Relaxed structures: R-3m Sr2NBr(10-14) on P63/mmc LaSeF(10-10)

2 cells of Sr2NBr(10-14) on 2 of LaSeF(10-10), with [1-210] along [0001]; the film is strained by +4.4% and −1.9% in the plane and −0.3% along its normal. The learned potential PET-MAD placed the film on the substrate, for up to three pairs of terminations. DFT then relaxed up to 6 Å on each side of the interface, with the rest of the substrate held and the rest of the film rigid, and the same atoms of each slab alone.

The interface (14 Br, 20 F, 20 La, 14 N, 20 Se and 28 Sr atoms), relaxed in r2SCAN+rVV10:
116
Lattice="0 8.193 0 -8.4107 0 0 0 0 51.84" pbc="T T F"
F -4.205 2.047 6.776
F 0 2.047 6.776
La -6.308 2.048 7.987
La -2.103 2.048 7.987
Se -4.205 4.127 9.143
Se 0 4.127 9.143
Se -4.205 8.161 9.144
Se 0 8.161 9.144
F -6.307 2.046 10.346
F -2.101 2.046 10.346
La -6.309 6.142 10.338
La -2.103 6.142 10.338
La -8.409 2.049 11.555
La -4.204 2.049 11.555
F -8.41 6.142 11.579
F -4.204 6.142 11.579
Se -6.311 4.101 12.778
Se -2.106 4.101 12.778
Se -6.312 8.185 12.777
Se -2.106 8.185 12.777
F -4.205 2.048 13.992
F 0 2.048 13.992
La -4.205 6.145 13.992
La 0 6.145 13.992
La -6.308 2.048 15.206
La -2.103 2.048 15.206
F -6.308 6.145 15.206
F -2.103 6.145 15.206
Se -4.205 0 16.42
Se 0 0 16.42
Se -4.205 4.096 16.42
Se 0 4.096 16.42
F -6.308 2.048 17.634
F -2.103 2.048 17.634
La -6.308 6.145 17.634
La -2.103 6.145 17.634
La -4.205 2.048 18.848
La 0 2.048 18.848
F -4.205 6.145 18.848
F 0 6.145 18.848
Se -6.327 0.018 20.051
Se -2.086 0.012 20.053
Se -6.31 4.093 20.075
Se -2.104 4.095 20.078
F -4.194 1.926 21.277
F -0.016 2.046 21.287
La -4.158 6.156 21.263
La -0.052 6.162 21.283
F -6.316 6.263 22.392
La -6.311 2.076 22.498
La -2.106 2.083 22.531
F -2.097 6.255 22.486
Se -4.219 4.061 23.515
Se -8.404 4.045 23.782
Se -0.004 0.181 23.901
Se -4.224 0.154 24.025
La -6.259 6.126 24.698
La -2.179 6.264 25.107
F -8.22 6.121 25.94
F -4.384 5.616 25.956
Sr -0.322 0.51 27.173
Br -6.153 2.546 27.415
Sr -0.25 4.298 27.45
N -2.097 6.674 27.384
Sr -3.701 0.552 27.754
N -1.883 2.488 27.838
Sr -3.712 4.461 27.946
Br -6.222 6.861 27.876
Sr -2.085 6.66 30.151
Sr -2.03 2.464 30.29
Br -7.978 0.492 30.476
N -3.738 0.467 30.487
Br -7.965 4.58 30.479
N -3.748 4.604 30.503
Sr -5.458 2.507 30.76
Sr -5.448 6.629 30.798
Sr -3.779 0.484 33.082
Sr -3.779 4.58 33.082
N -5.484 2.52 33.36
Br -1.283 2.522 33.36
N -5.484 6.617 33.36
Br -1.283 6.618 33.36
Sr -7.192 0.457 33.634
Sr -7.192 4.553 33.634
Sr -5.539 2.532 35.958
Sr -5.539 6.628 35.958
N -7.244 0.472 36.236
Br -3.043 0.473 36.236
N -7.244 4.569 36.236
Br -3.043 4.57 36.236
Sr -0.54 2.505 36.509
Sr -0.54 6.602 36.509
Sr -7.299 0.484 38.833
Sr -7.299 4.58 38.833
Br -4.803 2.522 39.111
N -0.593 2.52 39.111
Br -4.803 6.618 39.111
N -0.593 6.617 39.111
Sr -2.3 0.457 39.385
Sr -2.3 4.553 39.385
Sr -0.646 2.515 41.736
Sr -0.646 6.612 41.736
Br -6.582 0.464 41.979
N -2.331 0.465 41.977
Br -6.582 4.561 41.979
N -2.331 4.562 41.977
Sr -4.07 2.507 42.184
Sr -4.07 6.604 42.184
Sr -2.466 0.466 44.564
N -4.245 2.507 44.636
Sr -2.466 4.563 44.564
N -4.245 6.603 44.636
Sr -5.755 0.458 45.041
Sr -5.755 4.554 45.041
Br -8.38 2.513 45.055
Br -8.38 6.609 45.055

The strained slab of R-3m Sr2NBr(10-14) alone (14 Br, 14 N and 28 Sr atoms), relaxed in r2SCAN+rVV10:
56
Lattice="0 8.193 0 -8.4107 0 0 0 0 30.72" pbc="T T F"
Br -6.148 2.523 6.531
Br -6.148 6.619 6.531
Sr -0.349 0.479 6.579
Sr -0.349 4.575 6.579
Sr -3.642 0.473 7.045
N -1.867 2.525 6.984
Sr -3.642 4.569 7.045
N -1.867 6.621 6.984
Sr -2.034 2.524 9.421
Sr -2.034 6.62 9.421
Br -7.93 0.474 9.599
N -3.778 0.475 9.616
Br -7.93 4.57 9.599
N -3.778 4.571 9.616
Sr -5.457 2.521 9.863
Sr -5.457 6.617 9.863
Sr -3.796 0.48 12.207
Sr -3.796 4.576 12.207
N -5.501 2.517 12.485
Br -1.3 2.518 12.485
N -5.501 6.613 12.485
Br -1.3 6.614 12.485
Sr -7.208 0.453 12.758
Sr -7.208 4.549 12.758
Sr -5.556 2.528 15.082
Sr -5.556 6.625 15.082
N -7.261 0.468 15.36
Br -3.06 0.47 15.36
N -7.261 4.565 15.36
Br -3.06 4.566 15.36
Sr -0.557 2.501 15.634
Sr -0.557 6.598 15.634
Sr -7.316 0.48 17.958
Sr -7.316 4.576 17.958
Br -4.82 2.518 18.236
N -0.61 2.517 18.236
Br -4.82 6.614 18.236
N -0.61 6.613 18.236
Sr -2.317 0.453 18.509
Sr -2.317 4.549 18.509
Sr -0.663 2.511 20.861
Sr -0.663 6.608 20.861
Br -6.599 0.46 21.103
N -2.348 0.462 21.102
Br -6.599 4.557 21.103
N -2.348 4.558 21.102
Sr -4.087 2.503 21.308
Sr -4.087 6.6 21.308
Sr -2.483 0.463 23.689
Sr -2.483 4.559 23.689
N -4.262 2.503 23.76
N -4.262 6.599 23.76
Sr -5.772 0.454 24.166
Br -8.397 2.509 24.18
Sr -5.772 4.55 24.166
Br -8.397 6.606 24.18
